Relaxed surfaces of Hg4CdTeSe4 (I-4m2)

Miller indices refer to the conventional cell with roughly a = 4.5 Å, c = 31.6 Å. A slab's termination, or an adsorbate's site, needn't be the most stable one. Unless it was free, the lattice is the bulk crystal's, which may come from another functional.

A (001) slab (2 Cd, 8 Hg, 8 Se and 2 Te atoms), relaxed in RPBE with the first 14 atoms held:
20
Lattice="6.4232 0 0 0 6.4232 0 0 0 30.4246" pbc="T T F"
Hg 3.212 0 10.34
Hg 0 3.212 10.34
Se 4.817 1.606 11.907
Se 1.606 4.817 11.907
Cd 0 0 13.433
Cd 3.212 3.212 13.433
Se 1.606 1.606 14.96
Se 4.817 4.817 14.96
Hg 3.212 0 16.527
Hg 0 3.212 16.527
Se 4.817 1.606 18.099
Se 1.606 4.817 18.099
Hg 0 0 19.677
Hg 3.212 3.212 19.677
Hg 0 0 8.48
Se 1.749 1.751 8.708
Se 4.674 4.672 8.708
Te 1.876 1.335 21.504
Te 4.547 5.088 21.504
Hg 0 3.212 21.806

A (001) slab with N added as an adsorbate (2 Cd, 8 Hg, 1 N, 8 Se and 2 Te atoms), relaxed in RPBE with the first 17 atoms held:
21
Lattice="6.4232 0 0 0 6.4232 0 0 0 30.4246" pbc="T T F"
Hg 0 0 7.23
Se 1.749 1.751 7.458
Se 4.674 4.672 7.458
Hg 3.212 0 9.09
Hg 0 3.212 9.09
Se 4.817 1.606 10.657
Se 1.606 4.817 10.657
Cd 0 0 12.183
Cd 3.212 3.212 12.183
Se 1.606 1.606 13.71
Se 4.817 4.817 13.71
Hg 3.212 0 15.277
Hg 0 3.212 15.277
Se 4.817 1.606 16.849
Se 1.606 4.817 16.849
Hg 0 0 18.427
Hg 3.212 3.212 18.427
Te 1.905 1.308 20.325
Te 4.519 5.117 20.327
N 3.209 6.422 21.048
Hg 1.277 4.558 24.824

A (001) slab with N added as an adsorbate (2 Cd, 8 Hg, 1 N, 8 Se and 2 Te atoms), relaxed in RPBE with the first 15 atoms held:
21
Lattice="6.4232 0 0 0 6.4232 0 0 0 30.4246" pbc="T T F"
Hg 0 3.212 7.369
Te 1.876 1.335 7.671
Te 4.547 5.088 7.671
Hg 0 0 9.498
Hg 3.212 3.212 9.498
Se 4.817 1.606 11.075
Se 1.606 4.817 11.075
Hg 3.212 0 12.648
Hg 0 3.212 12.648
Se 1.606 1.606 14.214
Se 4.817 4.817 14.214
Cd 0 0 15.741
Cd 3.212 3.212 15.741
Se 4.817 1.606 17.268
Se 1.606 4.817 17.268
Hg 6.045 3.608 18.537
Hg 3.01 0.101 19.037
Se 4.625 4.422 20.566
Se 2.491 1.498 21.295
Hg 6.265 5.988 21.568
N 1.245 0.857 22.366

A (001) slab with N added as an adsorbate (2 Cd, 8 Hg, 1 N, 8 Se and 2 Te atoms), relaxed in RPBE with the first 15 atoms held:
21
Lattice="6.4232 0 0 0 6.4232 0 0 0 30.4246" pbc="T T F"
Hg 0 3.212 7.369
Te 1.876 1.335 7.671
Te 4.547 5.088 7.671
Hg 0 0 9.498
Hg 3.212 3.212 9.498
Se 4.817 1.606 11.075
Se 1.606 4.817 11.075
Hg 3.212 0 12.648
Hg 0 3.212 12.648
Se 1.606 1.606 14.214
Se 4.817 4.817 14.214
Cd 0 0 15.741
Cd 3.212 3.212 15.741
Se 4.817 1.606 17.268
Se 1.606 4.817 17.268
Hg 3.049 0.157 18.837
Hg 6.248 3.394 18.828
Se 1.979 2.072 20.555
Se 4.347 4.444 20.565
N 3.073 3.345 21.198
Hg 0.801 5.69 24.608

A (001) slab (2 Cd, 8 Hg, 8 Se and 2 Te atoms), relaxed in RPBE with the first 15 atoms held:
20
Lattice="6.4232 0 0 0 6.4232 0 0 0 30.4246" pbc="T T F"
Hg 0 3.212 7.369
Te 1.876 1.335 7.671
Te 4.547 5.088 7.671
Hg 0 0 9.498
Hg 3.212 3.212 9.498
Se 4.817 1.606 11.075
Se 1.606 4.817 11.075
Hg 3.212 0 12.648
Hg 0 3.212 12.648
Se 1.606 1.606 14.214
Se 4.817 4.817 14.214
Cd 0 0 15.741
Cd 3.212 3.212 15.741
Se 4.817 1.606 17.268
Se 1.606 4.817 17.268
Hg 0.013 3.193 18.846
Hg 3.223 6.41 18.875
Se 1.756 1.754 20.483
Se 4.691 4.665 20.488
Hg 0.018 6.412 20.719

A (001) slab with H added as an adsorbate (2 Cd, 1 H, 8 Hg, 8 Se and 2 Te atoms), relaxed in RPBE with the first 15 atoms held:
21
Lattice="6.4232 0 0 0 6.4232 0 0 0 30.4246" pbc="T T F"
Hg 0 3.212 7.369
Te 1.876 1.335 7.671
Te 4.547 5.088 7.671
Hg 0 0 9.498
Hg 3.212 3.212 9.498
Se 4.817 1.606 11.075
Se 1.606 4.817 11.075
Hg 3.212 0 12.648
Hg 0 3.212 12.648
Se 1.606 1.606 14.214
Se 4.817 4.817 14.214
Cd 0 0 15.741
Cd 3.212 3.212 15.741
Se 4.817 1.606 17.268
Se 1.606 4.817 17.268
Hg 2.701 0.416 18.558
Hg 0.012 3.063 19.021
Se 1.909 1.863 20.572
Se 4.566 4.246 20.708
Hg 0.044 6.33 21.429
H 5.017 3.443 21.866

A (001) slab with H added as an adsorbate (2 Cd, 1 H, 8 Hg, 8 Se and 2 Te atoms), relaxed in RPBE with the first 15 atoms held:
21
Lattice="6.4232 0 0 0 6.4232 0 0 0 30.4246" pbc="T T F"
Hg 0 3.212 7.369
Te 1.876 1.335 7.671
Te 4.547 5.088 7.671
Hg 0 0 9.498
Hg 3.212 3.212 9.498
Se 4.817 1.606 11.075
Se 1.606 4.817 11.075
Hg 3.212 0 12.648
Hg 0 3.212 12.648
Se 1.606 1.606 14.214
Se 4.817 4.817 14.214
Cd 0 0 15.741
Cd 3.212 3.212 15.741
Se 4.817 1.606 17.268
Se 1.606 4.817 17.268
Hg 3.521 6.143 18.526
Hg 6.268 3.407 19.114
Se 4.194 5.04 20.845
Hg 5.806 0.333 21.623
H 2.146 1.18 22.044
Se 1.011 2.089 22.347

A (001) slab with H added as an adsorbate (2 Cd, 1 H, 8 Hg, 8 Se and 2 Te atoms), relaxed in RPBE with the first 15 atoms held:
21
Lattice="6.4232 0 0 0 6.4232 0 0 0 30.4246" pbc="T T F"
Hg 0 3.212 7.369
Te 1.876 1.335 7.671
Te 4.547 5.088 7.671
Hg 0 0 9.498
Hg 3.212 3.212 9.498
Se 4.817 1.606 11.075
Se 1.606 4.817 11.075
Hg 3.212 0 12.648
Hg 0 3.212 12.648
Se 1.606 1.606 14.214
Se 4.817 4.817 14.214
Cd 0 0 15.741
Cd 3.212 3.212 15.741
Se 4.817 1.606 17.268
Se 1.606 4.817 17.268
Hg 3.212 0 18.845
Hg 0 3.212 18.844
Se 1.943 1.943 20.402
H 3.212 3.212 20.436
Se 4.48 4.48 20.402
Hg 0 0 21.288

A (001) slab (2 Cd, 8 Hg, 8 Se and 2 Te atoms), relaxed in r2SCAN+rVV10 with the first 10 atoms held:
20
Lattice="6.2282 0 0 0 6.2282 0 0 0 29.8358" pbc="T T F"
Se 4.671 1.557 11.722
Se 1.557 4.671 11.722
Cd 0 0 13.193
Cd 3.114 3.114 13.193
Se 1.557 1.557 14.665
Se 4.671 4.671 14.665
Hg 3.114 0 16.171
Hg 0 3.114 16.171
Se 4.671 1.557 17.68
Se 1.557 4.671 17.68
Hg 0 0 8.475
Se 1.731 1.731 8.614
Se 4.497 4.497 8.614
Hg 3.114 0 10.185
Hg 0 3.114 10.185
Hg 0 0 19.22
Hg 3.114 3.114 19.22
Te 1.852 1.262 20.987
Te 4.376 4.966 20.987
Hg 0 3.114 21.137

A (1 1 10) slab (5 Cd, 20 Hg, 20 Se and 5 Te atoms), relaxed in r2SCAN+rVV10:
50
Lattice="6.2282 0 0 0 21.939 0 0 0 23.4092" pbc="T T F"
Te 4.624 6.714 6.85
Se 4.601 1.925 7.066
Se 4.749 10.984 7.191
Se 4.718 19.654 7.216
Se 4.626 15.357 7.268
Hg 5.629 4.248 7.564
Hg 6.066 8.828 7.909
Hg 5.875 13.207 7.957
Cd 5.9 17.484 7.999
Hg 5.946 21.84 8.003
Hg 3.181 2.066 9.306
Te 1.627 4.399 9.281
Hg 3.367 6.659 9.335
Hg 3.337 10.971 9.39
Hg 3.239 19.636 9.362
Cd 3.224 15.287 9.499
Se 1.746 8.812 9.636
Se 1.701 13.117 9.575
Se 1.69 17.456 9.614
Se 1.68 21.791 9.667
Hg 0.052 4.446 11.565
Te 4.693 2.129 11.705
Se 4.687 6.596 11.681
Hg 0.01 8.752 11.692
Se 4.753 10.973 11.708
Cd 0.136 13.099 11.705
Se 4.753 15.224 11.701
Hg 0.01 17.445 11.717
Se 4.687 19.601 11.728
Hg 0.052 21.751 11.844
Se 1.68 4.406 13.743
Se 1.69 8.741 13.795
Se 1.701 13.08 13.835
Se 1.746 17.385 13.774
Cd 3.224 10.91 13.91
Hg 3.239 6.561 14.047
Hg 3.337 15.226 14.019
Hg 3.181 2.192 14.103
Hg 3.367 19.538 14.074
Te 1.627 21.798 14.128
Hg 5.946 4.357 15.406
Cd 5.9 8.713 15.41
Hg 5.875 12.99 15.452
Hg 6.066 17.369 15.5
Hg 5.629 0.01 15.845
Se 4.626 10.84 16.142
Se 4.718 6.543 16.193
Se 4.749 15.213 16.218
Se 4.601 2.333 16.343
Te 4.624 19.483 16.56

A (100) slab (5 Cd, 20 Hg, 20 Se and 5 Te atoms), relaxed in r2SCAN+rVV10:
50
Lattice="4.404 0 0 0 30.9116 0 0 0 23.188" pbc="T T F"
Te 2.202 7.668 6.779
Se 2.202 1.517 7.005
Se 2.202 26.56 6.987
Se 2.202 14.004 7.087
Se 2.202 19.887 7.064
Hg 0 25.328 7.641
Cd 0 0.363 7.752
Hg 0 6.325 7.763
Hg 0 12.811 7.795
Hg 0 18.72 7.812
Hg 2.202 9.174 9.1
Hg 2.202 21.363 9.25
Hg 2.202 2.859 9.263
Te 0 23.129 9.316
Hg 2.202 27.778 9.329
Se 0 10.727 9.371
Cd 2.202 15.264 9.395
Se 0 4.395 9.485
Se 0 16.76 9.524
Se 0 29.325 9.461
Se 2.202 1.466 11.594
Hg 0 6.052 11.594
Te 2.202 7.761 11.594
Hg 0 12.192 11.594
Se 2.202 13.751 11.594
Hg 0 18.456 11.594
Se 2.202 19.986 11.594
Hg 0 24.776 11.594
Se 2.202 26.335 11.594
Cd 0 30.883 11.594
Se 0 4.395 13.703
Se 0 16.76 13.664
Se 0 29.325 13.727
Se 0 10.727 13.817
Cd 2.202 15.264 13.793
Hg 2.202 2.859 13.925
Hg 2.202 21.363 13.938
Te 0 23.129 13.872
Hg 2.202 27.778 13.859
Hg 2.202 9.174 14.088
Cd 0 0.363 15.436
Hg 0 6.325 15.425
Hg 0 12.811 15.393
Hg 0 18.72 15.375
Hg 0 25.328 15.547
Se 2.202 14.004 16.101
Se 2.202 19.887 16.124
Se 2.202 1.517 16.183
Se 2.202 26.56 16.201
Te 2.202 7.668 16.409

A (118) slab (10 Cd, 40 Hg, 40 Se and 10 Te atoms), relaxed in r2SCAN+rVV10 with the first 38 atoms held:
100
Lattice="12.4564 0 0 3.1141 19.8505 0 0 0 26.5033" pbc="T T F"
Cd 3.114 12.034 11.218
Cd 9.342 12.034 11.218
Se 1.557 9.911 11.507
Se 7.785 9.911 11.507
Hg 3.114 7.761 11.774
Hg 9.342 7.761 11.774
Se 1.557 5.609 12.039
Se 7.785 5.609 12.039
Hg 3.114 3.451 12.3
Hg 9.342 3.451 12.3
Te 1.557 1.132 12.43
Te 7.785 1.132 12.43
Hg 6.228 18.662 12.56
Hg 12.456 18.662 12.56
Se 4.671 16.505 12.821
Se 10.899 16.505 12.821
Hg 6.228 14.353 13.087
Hg 12.456 14.353 13.087
Se 4.671 12.203 13.353
Se 10.899 12.203 13.353
Cd 6.228 10.08 13.643
Cd 12.456 10.08 13.643
Se 4.671 7.957 13.932
Se 10.899 7.957 13.932
Hg 6.228 5.807 14.199
Hg 12.456 5.807 14.199
Se 4.671 3.655 14.464
Se 10.899 3.655 14.464
Hg 6.228 1.497 14.725
Hg 12.456 1.497 14.725
Te 7.785 19.028 14.855
Te 14.013 19.028 14.855
Hg 3.114 16.708 14.985
Hg 9.342 16.708 14.985
Se 7.785 14.55 15.246
Se 14.013 14.55 15.246
Hg 3.114 12.398 15.511
Hg 9.342 12.398 15.511
Te 1.171 4.959 7.23
Te 7.647 5.177 7.28
Se 2.193 9.888 7.336
Hg 2.045 7.456 7.533
Se 7.589 0.531 7.826
Se 1.401 0.629 7.824
Hg 8.713 2.788 8.296
Se 4.635 16.136 8.33
Se 10.838 16.211 8.286
Hg 2.634 2.849 8.373
Hg 9.543 6.602 8.403
Hg 5.766 18.43 8.794
Hg 12.797 10.456 8.946
Hg 12.091 18.441 8.86
Se 10.714 11.93 8.961
Se 4.562 12.008 8.993
Cd 11.975 14.15 9.343
Cd 5.89 14.16 9.449
Se 4.543 7.562 9.508
Hg 12.627 5.514 9.795
Hg 6.334 5.707 9.797
Se 11.18 7.834 9.77
Hg 5.658 9.878 9.876
Te 10.876 3.214 9.981
Te 4.757 3.266 10.024
Hg 6.206 0.862 10.093
Hg 12.47 0.901 10.078
Se 7.813 18.519 10.415
Hg 3.226 16.289 10.536
Hg 9.484 16.412 10.513
Se 14.109 18.512 10.461
Se 14.033 14.207 10.936
Se 7.92 14.265 11.024
Se 7.775 10.234 15.758
Se 14.032 10.209 15.762
Cd 3.148 8.097 16.134
Cd 9.352 8.135 16.113
Se 1.574 5.949 16.329
Se 7.91 5.898 16.27
Hg 9.316 3.537 16.609
Hg 3.16 3.737 16.629
Hg 11.814 19.144 16.58
Se 1.767 1.429 16.786
Hg 5.767 14.606 16.894
Hg 11.986 14.721 16.868
Se 7.616 1.654 17.009
Hg 11.98 10.46 17.333
Hg 5.711 10.347 17.366
Te 4.409 16.911 17.513
Hg 6.579 18.549 17.488
Te 10.575 16.934 17.568
Cd 5.869 6.106 17.803
Se 4.471 12.561 17.802
Se 10.703 12.638 17.786
Cd 11.956 6.296 17.851
Hg 12.527 2.733 17.986
Se 4.551 8.255 18.352
Se 10.69 8.44 18.362
Hg 5.029 1.861 18.86
Se 10.77 4.181 18.871
Se 4.377 4.271 18.931
Se 8.284 19.302 19.218

A (118) slab (10 Cd, 40 Hg, 40 Se and 10 Te atoms), relaxed in r2SCAN+rVV10 with the first 38 atoms held:
100
Lattice="12.4564 0 0 3.1141 19.8505 0 0 0 26.5033" pbc="T T F"
Se 4.671 11.865 11.116
Se 10.899 11.865 11.116
Hg 6.228 9.715 11.383
Hg 12.456 9.715 11.383
Se 4.671 7.563 11.648
Se 10.899 7.563 11.648
Hg 6.228 5.406 11.909
Hg 12.456 5.406 11.909
Te 4.671 3.086 12.039
Te 10.899 3.086 12.039
Hg 6.228 0.766 12.17
Hg 12.456 0.766 12.17
Se 7.785 18.459 12.43
Se 14.013 18.459 12.43
Hg 3.114 16.307 12.696
Hg 9.342 16.307 12.696
Se 7.785 14.157 12.963
Se 14.013 14.157 12.963
Cd 3.114 12.034 13.252
Cd 9.342 12.034 13.252
Se 1.557 9.911 13.541
Se 7.785 9.911 13.541
Hg 3.114 7.761 13.808
Hg 9.342 7.761 13.808
Se 1.557 5.609 14.073
Se 7.785 5.609 14.073
Hg 3.114 3.451 14.334
Hg 9.342 3.451 14.334
Te 1.557 1.132 14.464
Te 7.785 1.132 14.464
Hg 6.228 18.662 14.594
Hg 12.456 18.662 14.594
Se 4.671 16.505 14.855
Se 10.899 16.505 14.855
Hg 6.228 14.353 15.12
Hg 12.456 14.353 15.12
Se 4.671 12.203 15.387
Se 10.899 12.203 15.387
Te 11.251 7.369 6.948
Hg 11.198 4.784 7.428
Se 4.435 2.284 7.525
Se 10.538 2.346 7.475
Se 7.673 17.926 7.938
Se 13.96 18.111 7.936
Hg 6.082 3.896 8.367
Hg 5.805 0.233 8.533
Hg 12.081 0.498 8.529
Se 7.629 13.811 8.534
Se 13.858 13.844 8.527
Cd 2.672 16.043 8.975
Cd 8.96 15.953 9.034
Se 13.814 9.553 9.077
Hg 9.839 8.019 9.153
Se 7.666 9.466 9.154
Te 1.346 5.164 9.394
Hg 8.802 11.747 9.513
Hg 2.594 11.774 9.517
Te 7.85 5.427 9.558
Hg 3 3.034 9.768
Hg 9.298 3.011 9.757
Hg 2.656 7.529 9.985
Se 1.663 0.64 10.087
Se 7.844 0.665 10.056
Hg 12.567 18.35 10.143
Hg 6.301 18.262 10.166
Se 4.711 16.141 10.571
Se 10.99 16.185 10.6
Cd 6.247 13.975 10.77
Cd 12.483 13.975 10.77
Cd 6.271 10.12 15.742
Cd 12.462 10.068 15.726
Se 4.726 7.945 15.916
Se 10.974 7.869 15.919
Hg 6.301 5.813 16.333
Se 4.777 3.585 16.417
Se 10.959 3.554 16.444
Hg 12.571 5.719 16.368
Hg 8.884 16.575 16.513
Hg 6.12 1.198 16.735
Hg 12.407 1.203 16.743
Te 14.082 18.63 16.944
Hg 2.567 12.251 16.998
Hg 8.831 12.366 16.978
Te 7.565 18.929 17.111
Se 13.904 14.549 17.348
Hg 3.601 16.02 17.349
Se 7.574 14.562 17.429
Cd 2.688 8 17.509
Cd 8.949 8.139 17.489
Hg 2.741 3.697 17.977
Hg 8.92 4.001 17.966
Se 13.847 10.185 17.967
Se 7.643 10.296 17.978
Hg 9.204 0.318 18.133
Se 1.517 5.946 18.567
Se 7.665 6.15 18.566
Se 1.185 1.865 19.03
Se 7.563 1.937 18.974
Hg 4.956 19.276 19.072
Te 5.007 16.692 19.554

A (101) slab (3 Cd, 12 Hg, 12 Se and 3 Te atoms), relaxed in r2SCAN+rVV10 with the first 10 atoms held:
30
Lattice="4.404 0 0 -2.202 15.6119 0 0 0 26.7596" pbc="T T F"
Hg 2.202 8.426 11.55
Se 0 9.927 11.764
Cd 2.202 14.37 12.397
Se 2.202 0.214 12.604
Hg 0 4.701 13.244
Te 2.202 6.408 13.487
Hg 0 11.111 14.157
Se 2.202 12.602 14.369
Hg 2.202 1.395 14.997
Se 0 2.889 15.21
Se 0 10.842 7.236
Hg 2.202 9.59 7.699
Se 2.202 0.973 7.967
Cd 2.202 15.327 8.546
Te 2.202 7.08 8.935
Hg 0 5.528 9.606
Hg 0 11.676 9.79
Se 2.202 13.2 10.022
Hg 2.202 1.785 10.465
Se 0 3.349 10.895
Se 0 9.124 15.913
Hg 2.202 7.544 16.172
Se 0 15.108 16.845
Cd 2.202 13.648 16.858
Hg 0 4.21 17.634
Hg 0 10.866 17.861
Te 2.202 5.815 18.238
Hg 2.202 1.321 18.767
Se 2.202 11.895 18.799
Se 0 2.326 19.601

A (001) slab (2 Cd, 8 Hg, 8 Se and 2 Te atoms), relaxed in r2SCAN+rVV10 with the first 10 atoms held:
20
Lattice="6.2282 0 0 0 6.2282 0 0 0 29.8358" pbc="T T F"
Se 4.671 1.557 11.639
Se 1.557 4.671 11.639
Hg 0 0 13.146
Hg 3.114 3.114 13.146
Se 1.557 1.557 14.655
Se 4.671 4.671 14.655
Hg 3.114 0 16.171
Hg 0 3.114 16.171
Te 4.671 1.557 17.896
Te 1.557 4.671 17.896
Hg 0 0 8.482
Se 1.731 1.731 8.606
Se 4.497 4.497 8.606
Cd 3.114 0 10.144
Cd 0 3.114 10.144
Hg 0 0 19.641
Hg 3.114 3.114 19.641
Se 1.73 1.384 21.235
Se 4.498 4.844 21.235
Hg 0 3.114 21.372
